Relaxed surfaces of LiNb2O4 (Pnnm)

Miller indices refer to the conventional cell with roughly a = 5.2 Å, b = 10.7 Å, c = 3.0 Å. A slab's termination, or an adsorbate's site, needn't be the most stable one. Unless it was free, the lattice is the bulk crystal's, which may come from another functional.

A (010) slab with N added as an adsorbate (4 Li, 1 N, 8 Nb and 16 O atoms), relaxed in RPBE with the first 19 atoms held:
29
Lattice="-2.9683 5.1451 0 -5.9433 0 0 0 0 25.6571" pbc="T T F"
Li -5.909 0.02 6.545
O -5.891 1.687 7.577
O -7.425 4.346 7.577
O -4.337 4.355 7.613
O -2.896 1.758 7.687
Nb -4.383 0.9 8.84
Nb -5.883 3.463 8.766
Nb -1.424 0.911 8.907
Nb -2.893 3.456 8.907
O -5.834 1.793 10.054
O -7.305 4.342 10.054
O -4.455 4.287 10.118
O -2.955 1.724 10.162
Li -4.47 2.596 11.579
Li -5.926 5.121 11.579
O -4.473 0.848 12.995
O -5.941 3.43 13.039
O -1.593 0.779 13.104
O -3.091 3.376 13.104
Nb -6.027 1.704 14.241
Nb -7.478 4.22 14.241
Nb -2.995 1.701 14.321
Nb -4.52 4.25 14.399
N -4.617 0.765 15.533
O -6.056 3.364 15.545
O -1.54 0.893 15.577
O -2.966 3.365 15.577
Li -1.489 2.57 16.706
O -4.581 0.786 16.808

A (010) slab with N added as an adsorbate (4 Li, 1 N, 8 Nb and 16 O atoms), relaxed in RPBE with the first 19 atoms held:
29
Lattice="-2.9683 5.1451 0 -5.9433 0 0 0 0 25.6571" pbc="T T F"
Li -5.909 0.02 6.545
O -5.891 1.687 7.577
O -7.425 4.346 7.577
O -4.337 4.355 7.613
O -2.896 1.758 7.687
Nb -4.383 0.9 8.84
Nb -5.883 3.463 8.766
Nb -1.424 0.911 8.907
Nb -2.893 3.456 8.907
O -5.834 1.793 10.054
O -7.305 4.342 10.054
O -4.455 4.287 10.118
O -2.955 1.724 10.162
Li -4.47 2.596 11.579
Li -5.926 5.121 11.579
O -4.473 0.848 12.995
O -5.941 3.43 13.039
O -1.593 0.779 13.104
O -3.091 3.376 13.104
Nb -6.025 1.631 14.261
Nb -3.023 1.685 14.308
Nb -7.54 4.258 14.261
Nb -4.489 4.268 14.388
O -4.526 0.818 15.456
O -1.539 0.887 15.583
N -5.936 3.433 15.583
O -2.971 3.369 15.583
Li -1.816 2.381 16.884
O -6.1 3.338 16.877

A (010) slab (4 Li, 8 Nb and 16 O atoms), relaxed in RPBE with the first 19 atoms held:
28
Lattice="-2.9683 5.1451 0 -5.9433 0 0 0 0 25.6571" pbc="T T F"
Li -5.909 0.02 6.545
O -5.891 1.687 7.577
O -7.425 4.346 7.577
O -4.337 4.355 7.613
O -2.896 1.758 7.687
Nb -4.383 0.9 8.84
Nb -5.883 3.463 8.766
Nb -1.424 0.911 8.907
Nb -2.893 3.456 8.907
O -5.834 1.793 10.054
O -7.305 4.342 10.054
O -4.455 4.287 10.118
O -2.955 1.724 10.162
Li -4.47 2.596 11.579
Li -5.926 5.121 11.579
O -4.473 0.848 12.995
O -5.941 3.43 13.039
O -1.593 0.779 13.104
O -3.091 3.376 13.104
Nb -6.002 1.663 14.249
Nb -7.502 4.262 14.249
Nb -3.045 1.672 14.317
Nb -4.51 4.255 14.391
O -4.535 0.813 15.47
O -6.055 3.364 15.544
O -1.537 0.888 15.58
O -2.969 3.37 15.58
Li -1.511 2.557 16.615

A (010) slab with H added as an adsorbate (1 H, 12 Li, 24 Nb and 48 O atoms, net moment 0.6 μB), relaxed in r2SCAN with the first 45 atoms held:
85
Lattice="0.0356 10.1721 0 -8.8093 5.086 0 0 0 25.2454" pbc="T T F"
Li -8.774 5.107 6.451
Li -2.889 5.107 6.451
Li -5.813 10.193 6.451
O -7.346 4.306 7.489
O -4.261 4.318 7.526
O -1.462 4.306 7.489
O -8.747 6.743 7.489
O -2.863 6.743 7.489
O -7.185 9.404 7.526
O -4.386 9.392 7.489
O -1.301 9.404 7.526
O -5.787 11.829 7.489
O -2.849 1.746 7.583
O -5.774 6.832 7.583
O -8.698 11.918 7.583
Nb -5.809 3.428 8.666
Nb -7.242 5.987 8.73
Nb -1.357 5.987 8.73
Nb -8.733 8.514 8.666
Nb -2.848 8.514 8.666
Nb -4.282 11.073 8.73
Nb -1.416 0.91 8.804
Nb -2.85 3.405 8.804
Nb -4.34 5.996 8.804
Nb -5.775 8.491 8.804
Nb -7.265 11.082 8.804
Nb -8.699 13.577 8.804
O -7.221 4.304 9.939
O -1.336 4.304 9.939
O -8.686 6.853 9.939
O -2.802 6.853 9.939
O -4.26 9.39 9.939
O -5.726 11.939 9.939
O -2.912 1.71 10.045
O -4.389 4.244 10.003
O -5.836 6.796 10.045
O -7.314 9.33 10.003
O -1.429 9.33 10.003
O -8.761 11.882 10.045
Li -4.423 2.576 11.373
Li -5.848 5.053 11.373
Li -7.348 7.662 11.373
Li -1.463 7.662 11.373
Li -8.773 10.139 11.373
Li -2.888 10.139 11.373
O -5.853 3.389 12.738
O -1.438 5.925 12.694
O -8.789 8.495 12.738
O -2.9 8.484 12.738
O -4.376 11.035 12.694
O -3.074 3.339 12.801
O -7.355 5.922 12.775
O -4.49 5.866 12.794
O -5.962 8.427 12.794
O -0.079 8.436 12.797
O -7.434 10.922 12.801
O -1.522 10.946 12.797
Nb -0.082 1.687 13.941
Nb -1.56 4.204 13.923
Nb -2.962 6.743 13.937
Nb -4.436 9.307 13.937
Nb -5.925 11.796 13.923
Nb -7.357 14.338 13.941
Nb -5.895 6.762 14.002
Nb -0.04 6.767 13.998
Nb -2.945 11.82 13.998
Nb -4.459 4.246 14.079
Nb -7.347 9.269 14.079
Nb -1.483 9.299 14.08
O -1.495 5.88 15.146
O -4.444 11.008 15.146
O -0.115 3.343 15.228
O -3.01 8.421 15.224
O -5.942 13.478 15.228
O -1.502 0.894 15.271
O -2.951 3.341 15.251
O -7.414 5.888 15.286
O -4.432 5.975 15.266
O -5.839 8.422 15.266
O -7.37 11.027 15.251
O -8.757 13.51 15.271
H -7.476 5.853 16.242
Li -1.543 2.577 16.261
Li -4.366 7.641 16.26
Li -7.323 12.628 16.261

A (010) slab with S added as an adsorbate (12 Li, 24 Nb, 48 O and 1 S atoms, net moment 3.6 μB), relaxed in r2SCAN with the first 45 atoms held:
85
Lattice="0.0356 10.1721 0 -8.8093 5.086 0 0 0 25.2454" pbc="T T F"
Li -8.774 5.107 6.451
Li -2.889 5.107 6.451
Li -5.813 10.193 6.451
O -7.346 4.306 7.489
O -4.261 4.318 7.526
O -1.462 4.306 7.489
O -8.747 6.743 7.489
O -2.863 6.743 7.489
O -7.185 9.404 7.526
O -4.386 9.392 7.489
O -1.301 9.404 7.526
O -5.787 11.829 7.489
O -2.849 1.746 7.583
O -5.774 6.832 7.583
O -8.698 11.918 7.583
Nb -5.809 3.428 8.666
Nb -7.242 5.987 8.73
Nb -1.357 5.987 8.73
Nb -8.733 8.514 8.666
Nb -2.848 8.514 8.666
Nb -4.282 11.073 8.73
Nb -1.416 0.91 8.804
Nb -2.85 3.405 8.804
Nb -4.34 5.996 8.804
Nb -5.775 8.491 8.804
Nb -7.265 11.082 8.804
Nb -8.699 13.577 8.804
O -7.221 4.304 9.939
O -1.336 4.304 9.939
O -8.686 6.853 9.939
O -2.802 6.853 9.939
O -4.26 9.39 9.939
O -5.726 11.939 9.939
O -2.912 1.71 10.045
O -4.389 4.244 10.003
O -5.836 6.796 10.045
O -7.314 9.33 10.003
O -1.429 9.33 10.003
O -8.761 11.882 10.045
Li -4.423 2.576 11.373
Li -5.848 5.053 11.373
Li -7.348 7.662 11.373
Li -1.463 7.662 11.373
Li -8.773 10.139 11.373
Li -2.888 10.139 11.373
O -7.328 5.938 12.622
O -5.862 3.398 12.735
O -8.786 8.482 12.735
O -3.023 3.319 12.828
O -4.493 5.853 12.802
O -1.472 5.92 12.768
O -5.975 8.431 12.802
O -0.107 8.393 12.794
O -2.936 8.463 12.768
O -1.574 10.943 12.794
O -7.425 10.976 12.828
O -4.398 11.008 12.768
Nb -0.086 1.624 13.849
Nb -7.414 14.367 13.849
Nb -5.916 6.75 13.94
Nb -1.519 4.229 14.007
Nb -2.972 6.73 14.007
Nb -4.452 9.304 14.007
Nb -5.883 11.818 14.007
Nb -4.422 4.179 14.088
Nb -0.053 6.72 14.083
Nb -7.386 9.334 14.088
Nb -1.513 9.282 14.078
Nb -2.993 11.832 14.083
O -7.41 5.891 15.064
O -1.435 0.871 15.231
O -0.054 3.218 15.187
O -2.948 3.353 15.248
O -1.533 5.888 15.213
O -4.531 5.958 15.239
O -5.903 8.345 15.239
O -3.02 8.415 15.215
O -7.359 11.024 15.248
O -4.456 10.972 15.213
O -8.743 13.58 15.231
O -6.02 13.593 15.187
Li -0.384 1.874 16.639
Li -7.347 13.983 16.639
Li -5.384 7.055 16.704
S -7.289 5.96 17.74

A (010) slab with S added as an adsorbate (12 Li, 24 Nb, 48 O and 1 S atoms, net moment 2.8 μB), relaxed in r2SCAN with the first 45 atoms held:
85
Lattice="0.0356 10.1721 0 -8.8093 5.086 0 0 0 25.2454" pbc="T T F"
Li -8.774 5.107 6.451
Li -2.889 5.107 6.451
Li -5.813 10.193 6.451
O -7.346 4.306 7.489
O -4.261 4.318 7.526
O -1.462 4.306 7.489
O -8.747 6.743 7.489
O -2.863 6.743 7.489
O -7.185 9.404 7.526
O -4.386 9.392 7.489
O -1.301 9.404 7.526
O -5.787 11.829 7.489
O -2.849 1.746 7.583
O -5.774 6.832 7.583
O -8.698 11.918 7.583
Nb -5.809 3.428 8.666
Nb -7.242 5.987 8.73
Nb -1.357 5.987 8.73
Nb -8.733 8.514 8.666
Nb -2.848 8.514 8.666
Nb -4.282 11.073 8.73
Nb -1.416 0.91 8.804
Nb -2.85 3.405 8.804
Nb -4.34 5.996 8.804
Nb -5.775 8.491 8.804
Nb -7.265 11.082 8.804
Nb -8.699 13.577 8.804
O -7.221 4.304 9.939
O -1.336 4.304 9.939
O -8.686 6.853 9.939
O -2.802 6.853 9.939
O -4.26 9.39 9.939
O -5.726 11.939 9.939
O -2.912 1.71 10.045
O -4.389 4.244 10.003
O -5.836 6.796 10.045
O -7.314 9.33 10.003
O -1.429 9.33 10.003
O -8.761 11.882 10.045
Li -4.423 2.576 11.373
Li -5.848 5.053 11.373
Li -7.348 7.662 11.373
Li -1.463 7.662 11.373
Li -8.773 10.139 11.373
Li -2.888 10.139 11.373
O -5.884 3.407 12.736
O -7.336 5.937 12.738
O -1.461 5.939 12.729
O -8.785 8.471 12.734
O -2.886 8.495 12.748
O -4.381 11.014 12.728
O -3.037 3.344 12.803
O -4.503 5.845 12.783
O -5.991 8.431 12.783
O -0.106 8.414 12.801
O -1.558 10.932 12.799
O -7.42 10.968 12.811
Nb -0.116 1.651 13.894
Nb -3.011 6.735 13.937
Nb -4.474 9.276 13.937
Nb -7.409 14.344 13.892
Nb -1.519 4.231 13.979
Nb -5.873 6.777 13.983
Nb -5.871 11.812 13.983
Nb -2.987 11.873 14.047
Nb -4.432 4.18 14.078
Nb -0.033 6.703 14.055
Nb -7.39 9.334 14.079
Nb -1.483 9.303 14.086
O -1.482 0.864 15.248
O -0.074 3.253 15.208
O -2.951 3.367 15.243
O -7.395 5.908 15.237
O -1.546 5.926 15.175
O -4.46 5.967 15.241
O -5.864 8.406 15.242
O -3.026 8.415 15.222
O -4.433 10.949 15.174
O -7.355 11.031 15.245
O -8.77 13.55 15.248
O -6.012 13.564 15.204
Li -4.476 7.582 16.361
Li -0.724 2.055 16.589
Li -7.366 13.607 16.589
S -7.433 5.882 16.99

A (010) slab (12 Li, 24 Nb and 48 O atoms, net moment 3.7 μB), relaxed in r2SCAN with the first 45 atoms held:
84
Lattice="0.0356 10.1721 0 -8.8093 5.086 0 0 0 25.2454" pbc="T T F"
Li -8.774 5.107 6.451
Li -2.889 5.107 6.451
Li -5.813 10.193 6.451
O -7.346 4.306 7.489
O -4.261 4.318 7.526
O -1.462 4.306 7.489
O -8.747 6.743 7.489
O -2.863 6.743 7.489
O -7.185 9.404 7.526
O -4.386 9.392 7.489
O -1.301 9.404 7.526
O -5.787 11.829 7.489
O -2.849 1.746 7.583
O -5.774 6.832 7.583
O -8.698 11.918 7.583
Nb -5.809 3.428 8.666
Nb -7.242 5.987 8.73
Nb -1.357 5.987 8.73
Nb -8.733 8.514 8.666
Nb -2.848 8.514 8.666
Nb -4.282 11.073 8.73
Nb -1.416 0.91 8.804
Nb -2.85 3.405 8.804
Nb -4.34 5.996 8.804
Nb -5.775 8.491 8.804
Nb -7.265 11.082 8.804
Nb -8.699 13.577 8.804
O -7.221 4.304 9.939
O -1.336 4.304 9.939
O -8.686 6.853 9.939
O -2.802 6.853 9.939
O -4.26 9.39 9.939
O -5.726 11.939 9.939
O -2.912 1.71 10.045
O -4.389 4.244 10.003
O -5.836 6.796 10.045
O -7.314 9.33 10.003
O -1.429 9.33 10.003
O -8.761 11.882 10.045
Li -4.423 2.576 11.373
Li -5.848 5.053 11.373
Li -7.348 7.662 11.373
Li -1.463 7.662 11.373
Li -8.773 10.139 11.373
Li -2.888 10.139 11.373
O -5.858 3.41 12.747
O -7.333 5.918 12.71
O -1.444 5.938 12.704
O -2.882 8.47 12.747
O -4.384 11.018 12.714
O -3.031 3.338 12.816
O 0 3.413 12.758
O -4.509 5.839 12.809
O -5.963 8.438 12.805
O -0.111 8.422 12.806
O -7.429 10.925 12.808
O -1.523 10.979 12.823
Nb -1.548 4.223 13.939
Nb -3.008 6.711 13.93
Nb -5.912 11.834 13.946
Nb -7.4 14.357 13.935
Nb 0 1.637 13.964
Nb -5.932 6.777 14.01
Nb -0.014 6.752 14
Nb -4.414 9.304 13.953
Nb -2.994 11.799 14.036
Nb -4.427 4.192 14.091
Nb -7.344 9.263 14.092
Nb -1.499 9.339 14.091
O -1.505 5.908 15.141
O -0.132 3.348 15.224
O -7.38 5.868 15.161
O -3.006 8.384 15.229
O -4.457 10.983 15.173
O -5.957 13.51 15.23
O -1.495 0.908 15.276
O -2.909 3.343 15.268
O -4.443 5.956 15.261
O -5.84 8.429 15.271
O 0.02 8.411 15.262
O -7.373 11.045 15.262
Li -1.484 2.546 16.308
Li -4.397 7.604 16.292
Li -7.338 12.698 16.293

A (010) slab with H added as an adsorbate (1 H, 12 Li, 24 Nb and 48 O atoms, net moment 3.1 μB), relaxed in r2SCAN with the first 45 atoms held:
85
Lattice="0.0356 10.1721 0 -8.8093 5.086 0 0 0 25.2454" pbc="T T F"
Li -8.774 5.107 6.451
Li -2.889 5.107 6.451
Li -5.813 10.193 6.451
O -7.346 4.306 7.489
O -4.261 4.318 7.526
O -1.462 4.306 7.489
O -8.747 6.743 7.489
O -2.863 6.743 7.489
O -7.185 9.404 7.526
O -4.386 9.392 7.489
O -1.301 9.404 7.526
O -5.787 11.829 7.489
O -2.849 1.746 7.583
O -5.774 6.832 7.583
O -8.698 11.918 7.583
Nb -5.809 3.428 8.666
Nb -7.242 5.987 8.73
Nb -1.357 5.987 8.73
Nb -8.733 8.514 8.666
Nb -2.848 8.514 8.666
Nb -4.282 11.073 8.73
Nb -1.416 0.91 8.804
Nb -2.85 3.405 8.804
Nb -4.34 5.996 8.804
Nb -5.775 8.491 8.804
Nb -7.265 11.082 8.804
Nb -8.699 13.577 8.804
O -7.221 4.304 9.939
O -1.336 4.304 9.939
O -8.686 6.853 9.939
O -2.802 6.853 9.939
O -4.26 9.39 9.939
O -5.726 11.939 9.939
O -2.912 1.71 10.045
O -4.389 4.244 10.003
O -5.836 6.796 10.045
O -7.314 9.33 10.003
O -1.429 9.33 10.003
O -8.761 11.882 10.045
Li -4.423 2.576 11.373
Li -5.848 5.053 11.373
Li -7.348 7.662 11.373
Li -1.463 7.662 11.373
Li -8.773 10.139 11.373
Li -2.888 10.139 11.373
O -5.847 3.417 12.739
O -7.325 5.924 12.693
O -8.796 8.503 12.735
O -2.887 8.465 12.735
O -4.383 11.02 12.694
O -3.037 3.343 12.795
O -4.501 5.851 12.8
O -1.438 5.942 12.779
O -5.969 8.449 12.796
O -0.093 8.423 12.796
O -7.42 10.942 12.797
O -1.519 10.942 12.797
Nb -0.026 1.652 13.941
Nb -1.549 4.162 13.925
Nb -3.04 6.741 13.924
Nb -4.427 9.315 13.942
Nb -5.892 11.84 13.937
Nb -7.38 14.378 13.929
Nb -5.938 6.784 14.001
Nb -2.963 11.804 14.009
Nb -8.777 11.866 13.994
Nb -4.418 4.205 14.082
Nb -7.355 9.277 14.079
Nb -1.494 9.332 14.078
O -0.118 3.349 15.228
O -7.382 5.88 15.156
O -3.013 8.379 15.229
O -4.449 10.985 15.166
O -5.931 13.524 15.223
O -1.495 0.865 15.264
O -2.912 3.34 15.27
O -1.504 5.909 15.259
O -4.438 5.971 15.266
O -5.856 8.447 15.263
O -7.365 11.063 15.266
O -8.768 13.497 15.264
H -1.542 5.89 16.218
Li -1.476 2.47 16.259
Li -4.459 7.65 16.262
Li -7.276 12.734 16.269

A (121) slab (10 Li, 20 Nb and 40 O atoms, net moment 3.5 μB), relaxed in r2SCAN with the first 27 atoms held:
70
Lattice="5.8848 0 0 -2.9602 11.6358 0 0 0 25.6324" pbc="T T F"
O 4.568 1.527 11.009
O 1.505 1.638 10.987
O -0.007 4.44 11.381
O 2.815 4.551 11.358
Nb 1.568 11.309 11.964
Nb -1.374 11.434 12.025
O 0.025 9.877 12.163
Li 0.018 2.483 12.327
Li -1.462 8.301 12.327
O 3.088 9.928 12.265
O -0.128 6.674 12.39
O 2.935 6.725 12.491
Nb 4.334 5.168 12.63
Nb 1.392 5.293 12.69
O 3.106 0.416 13.297
O 0.043 0.527 13.274
O 1.352 3.439 13.645
O 4.415 3.328 13.668
Nb 0.106 10.198 14.252
Nb 3.048 10.322 14.312
O -1.437 8.766 14.45
Li 4.44 1.372 14.615
Li 2.96 7.19 14.615
O 1.626 8.816 14.552
O 4.295 5.563 14.677
O 1.473 5.613 14.779
Nb 2.872 4.057 14.917
O 2.981 7.224 6.89
O 0.064 0.548 7.534
Nb 4.526 1.993 7.549
O 3.044 0.56 7.557
Nb 1.525 1.97 7.559
O 0.07 8.701 7.778
Li 0.762 10.457 7.903
Nb 1.47 7.311 8.13
Nb -1.471 7.448 8.201
O 0.075 2.765 8.795
O 3.026 2.799 8.757
O 1.447 5.566 9.075
O 4.343 5.618 9.08
Nb 0.095 0.76 9.7
Nb 3.026 0.873 9.757
O 1.465 10.954 9.818
O -1.336 11.006 9.939
Li 4.376 3.75 9.978
O 1.383 7.853 10.065
Li 1.509 3.625 10.157
O -1.45 7.9 10.152
Li 0.07 9.345 10.283
Nb -0.036 6.31 10.394
Nb 2.885 6.408 10.423
Nb -0.034 4.176 14.954
O 1.558 10.979 15.606
O -1.353 10.801 15.678
O 2.98 2.234 15.869
O -0.127 2.289 15.864
O 2.964 7.69 16.541
Nb -1.322 8.826 16.547
Li 1.495 6.193 16.709
O 0.2 7.677 16.71
Nb 1.549 9.247 16.722
O 2.86 4.444 16.994
O -0.013 4.467 17.032
Nb 1.418 2.939 17.175
Nb 4.365 2.945 17.299
O 3.146 9.87 17.639
O 0.04 9.892 17.716
Li -1.317 11.276 17.704
O 2.88 2.248 18.334
O -0.047 2.272 18.346

A (110) slab (6 Li, 12 Nb and 24 O atoms, net moment 2.9 μB), relaxed in r2SCAN with the first 14 atoms held:
42
Lattice="2.9335 0 0 0 11.6426 0 0 0 27.9178" pbc="T T F"
O 0 2.506 11.976
Nb 1.467 7.21 12.22
O 0 8.7 12.536
Li 0 4.471 12.73
Li 1.467 10.292 12.73
O 0 0.242 12.925
Nb 1.467 1.732 13.241
O 0 6.436 13.485
O 1.467 3.643 14.105
Nb 0 8.203 14.574
O 1.467 9.676 14.743
O 1.467 1.501 15.303
Nb 0 2.974 15.473
O 1.467 7.534 15.942
O 0 0.734 7.54
Nb 1.467 5.42 7.539
O 0 6.803 7.869
O 0 9.98 8.307
O 0 4.318 8.426
Nb 1.467 11.411 8.496
Li 0 2.406 8.576
Li 1.467 8.657 8.605
O 1.467 1.602 9.605
Nb 0 6.112 9.947
O 1.467 7.567 10.161
O 1.467 10.984 10.535
Nb 0 0.79 10.921
O 1.467 5.322 11.214
O 0 4.775 16.567
Nb 1.467 9.468 16.718
Li 0 6.681 17.142
O 0 10.912 17.153
Li 1.467 0.801 17.381
O 0 2.505 17.556
Nb 1.467 3.976 17.792
O 0 8.714 18.096
O 1.467 5.962 18.681
O 1.467 11.569 19.258
Nb 0 10.241 19.39
Nb 0 5.207 19.922
O 1.467 3.827 19.985
O 1.467 9.423 20.397

A (210) slab (10 Li, 20 Nb and 40 O atoms, net moment 6 μB), relaxed in r2SCAN with the first 23 atoms held:
70
Lattice="2.9335 0 0 0 21.5435 0 0 0 27.0863" pbc="T T F"
O 0 18.578 11.636
O 1.467 7.926 11.75
Nb 0 9.33 12.229
Li 0 1.208 12.346
Nb 1.467 19.967 12.262
Nb 1.467 3.993 12.431
Nb 0 14.63 12.464
O 1.467 16.033 12.943
O 0 5.382 13.056
O 1.467 0.107 13.513
O 0 2.967 13.502
Li 1.467 6.896 13.585
O 0 10.824 13.669
O 1.467 13.685 13.658
O 0 8.41 14.115
O 1.467 19.302 14.228
Nb 1.467 9.799 14.74
Nb 0 20.705 14.707
Li 0 12.584 14.825
Nb 0 4.462 14.942
Nb 1.467 15.369 14.909
O 1.467 5.866 15.421
O 0 16.757 15.535
Nb 1.467 3.08 7.538
Nb 0 13.492 7.638
O 1.467 14.841 7.896
O 0 4.427 8.047
O 0 1.912 8.363
O 1.467 12.462 8.65
O 0 9.695 8.897
O 1.467 20.49 8.876
Li 1.467 5.964 9.043
Li 0 0.266 9.217
O 0 7.255 9.283
O 1.467 18.03 9.394
Nb 1.467 8.628 9.715
Nb 0 19.31 9.699
Nb 0 3.403 9.991
Li 0 11.35 10
Nb 1.467 14.17 10
O 1.467 4.763 10.498
O 0 15.553 10.57
O 0 13.108 11.011
O 1.467 2.334 11.064
O 1.467 10.278 11.056
O 0 20.953 11.092
Li 1.467 17.038 11.155
O 1.467 11.51 15.997
Li 1.467 18.171 16.03
O 1.467 3.529 16.135
O 0 14.409 16.144
O 0 0.687 16.17
O 0 19.793 16.619
O 1.467 9.141 16.725
Nb 0 10.543 17.145
Li 0 2.467 17.19
Nb 1.467 21.168 17.175
Nb 1.467 5.212 17.452
Nb 0 15.702 17.678
O 1.467 17.037 17.719
O 0 6.597 17.877
Li 1.467 7.901 18.115
O 0 4.155 18.277
O 1.467 1.335 18.531
O 0 12.114 18.622
O 1.467 14.793 18.595
O 0 9.678 19.168
O 1.467 20.492 19.277
Nb 0 0.299 19.539
Nb 1.467 11.084 19.529

A (010) slab with O added as an adsorbate (4 Li, 8 Nb and 17 O atoms), relaxed in RPBE with the first 19 atoms held:
29
Lattice="-2.9683 5.1451 0 -5.9433 0 0 0 0 25.6571" pbc="T T F"
Li -5.909 0.02 6.545
O -5.891 1.687 7.577
O -7.425 4.346 7.577
O -4.337 4.355 7.613
O -2.896 1.758 7.687
Nb -4.383 0.9 8.84
Nb -5.883 3.463 8.766
Nb -1.424 0.911 8.907
Nb -2.893 3.456 8.907
O -5.834 1.793 10.054
O -7.305 4.342 10.054
O -4.455 4.287 10.118
O -2.955 1.724 10.162
Li -4.47 2.596 11.579
Li -5.926 5.121 11.579
O -4.473 0.848 12.995
O -5.941 3.43 13.039
O -1.593 0.779 13.104
O -3.091 3.376 13.104
Nb -6.078 1.699 14.135
Nb -7.509 4.178 14.135
Nb -2.98 1.71 14.205
O -4.532 0.814 15.394
O -6.133 3.319 15.629
O -1.539 0.994 15.682
O -2.878 3.315 15.682
Nb -4.512 4.254 16.194
Li -1.512 2.557 16.814
O -4.534 4.242 17.931

A (010) slab (4 Li, 8 Nb and 16 O atoms), relaxed in RPBE with the first 19 atoms held:
28
Lattice="-2.9683 5.1451 0 -5.9433 0 0 0 0 25.6571" pbc="T T F"
Li -5.909 0.02 6.545
O -5.891 1.687 7.577
O -7.425 4.346 7.577
O -4.337 4.355 7.613
O -2.896 1.758 7.687
Nb -4.383 0.9 8.84
Nb -5.883 3.463 8.766
Nb -1.424 0.911 8.907
Nb -2.893 3.456 8.907
O -5.834 1.793 10.054
O -7.305 4.342 10.054
O -4.455 4.287 10.118
O -2.955 1.724 10.162
Li -4.47 2.596 11.579
Li -5.926 5.121 11.579
O -4.473 0.848 12.995
O -5.941 3.43 13.039
O -1.593 0.779 13.104
O -3.091 3.376 13.104
Nb -6.075 1.698 14.141
Nb -7.507 4.181 14.141
Nb -2.976 1.712 14.208
O -4.529 0.816 15.406
O -1.532 0.995 15.723
O -6.119 3.328 15.66
O -2.874 3.321 15.723
Nb -4.5 4.262 16.038
Li -1.497 2.565 16.818

A (010) slab with CO added as an adsorbate (1 C, 4 Li, 8 Nb and 17 O atoms), relaxed in RPBE with the first 19 atoms held:
30
Lattice="-2.9683 5.1451 0 -5.9433 0 0 0 0 25.6571" pbc="T T F"
Li -5.909 0.02 6.545
O -5.891 1.687 7.577
O -7.425 4.346 7.577
O -4.337 4.355 7.613
O -2.896 1.758 7.687
Nb -4.383 0.9 8.84
Nb -5.883 3.463 8.766
Nb -1.424 0.911 8.907
Nb -2.893 3.456 8.907
O -5.834 1.793 10.054
O -7.305 4.342 10.054
O -4.455 4.287 10.118
O -2.955 1.724 10.162
Li -4.47 2.596 11.579
Li -5.926 5.121 11.579
O -4.473 0.848 12.995
O -5.941 3.43 13.039
O -1.593 0.779 13.104
O -3.091 3.376 13.104
Nb -6.003 1.663 14.251
Nb -3.043 1.673 14.317
Nb -7.502 4.261 14.251
Nb -4.512 4.255 14.389
O -4.531 0.815 15.474
O -6.058 3.363 15.544
O -1.536 0.883 15.577
O -2.973 3.374 15.577
Li -1.517 2.554 16.647
C -2.46 2.01 18.707
O -3.103 1.638 19.568

A (010) slab with C added as an adsorbate (1 C, 4 Li, 8 Nb and 16 O atoms), relaxed in RPBE with the first 19 atoms held:
29
Lattice="-2.9683 5.1451 0 -5.9433 0 0 0 0 25.6571" pbc="T T F"
Li -5.909 0.02 6.545
O -5.891 1.687 7.577
O -7.425 4.346 7.577
O -4.337 4.355 7.613
O -2.896 1.758 7.687
Nb -4.383 0.9 8.84
Nb -5.883 3.463 8.766
Nb -1.424 0.911 8.907
Nb -2.893 3.456 8.907
O -5.834 1.793 10.054
O -7.305 4.342 10.054
O -4.455 4.287 10.118
O -2.955 1.724 10.162
Li -4.47 2.596 11.579
Li -5.926 5.121 11.579
O -4.473 0.848 12.995
O -5.941 3.43 13.039
O -1.593 0.779 13.104
O -3.091 3.376 13.104
Nb -7.536 4.211 14.232
Nb -5.973 1.714 14.289
Nb -3.076 1.724 14.369
Nb -4.519 4.294 14.38
O -4.55 0.781 15.546
O -6.098 3.337 15.552
O -2.969 3.36 15.551
C -1.617 0.468 15.982
Li -6.603 4.743 16.807
O -1.819 0.819 17.129

A (010) slab with C added as an adsorbate (1 C, 4 Li, 8 Nb and 16 O atoms), relaxed in RPBE with the first 19 atoms held:
29
Lattice="-2.9683 5.1451 0 -5.9433 0 0 0 0 25.6571" pbc="T T F"
Li -5.909 0.02 6.545
O -5.891 1.687 7.577
O -7.425 4.346 7.577
O -4.337 4.355 7.613
O -2.896 1.758 7.687
Nb -4.383 0.9 8.84
Nb -5.883 3.463 8.766
Nb -1.424 0.911 8.907
Nb -2.893 3.456 8.907
O -5.834 1.793 10.054
O -7.305 4.342 10.054
O -4.455 4.287 10.118
O -2.955 1.724 10.162
Li -4.47 2.596 11.579
Li -5.926 5.121 11.579
O -4.473 0.848 12.995
O -5.941 3.43 13.039
O -1.593 0.779 13.104
O -3.091 3.376 13.104
Nb -6.039 1.711 14.24
Nb -7.478 4.205 14.24
Nb -2.988 1.705 14.327
Nb -4.494 4.265 14.414
O -6.053 3.365 15.546
O -1.532 0.905 15.597
O -2.952 3.365 15.597
C -4.592 0.78 15.717
Li -1.498 2.564 16.678
O -4.564 0.795 16.926

A (010) slab with H added as an adsorbate (1 H, 4 Li, 8 Nb and 16 O atoms), relaxed in RPBE with the first 19 atoms held:
29
Lattice="-2.9683 5.1451 0 -5.9433 0 0 0 0 25.6571" pbc="T T F"
Li -5.909 0.02 6.545
O -5.891 1.687 7.577
O -7.425 4.346 7.577
O -4.337 4.355 7.613
O -2.896 1.758 7.687
Nb -4.383 0.9 8.84
Nb -5.883 3.463 8.766
Nb -1.424 0.911 8.907
Nb -2.893 3.456 8.907
O -5.834 1.793 10.054
O -7.305 4.342 10.054
O -4.455 4.287 10.118
O -2.955 1.724 10.162
Li -4.47 2.596 11.579
Li -5.926 5.121 11.579
O -4.473 0.848 12.995
O -5.941 3.43 13.039
O -1.593 0.779 13.104
O -3.091 3.376 13.104
Nb -6.034 1.69 14.243
Nb -7.494 4.221 14.243
Nb -3.005 1.695 14.304
Nb -4.508 4.257 14.391
O -4.536 0.812 15.596
O -1.532 0.882 15.608
O -6.056 3.364 15.573
O -2.972 3.377 15.608
Li -1.527 2.548 16.543
H -4.59 0.78 16.559
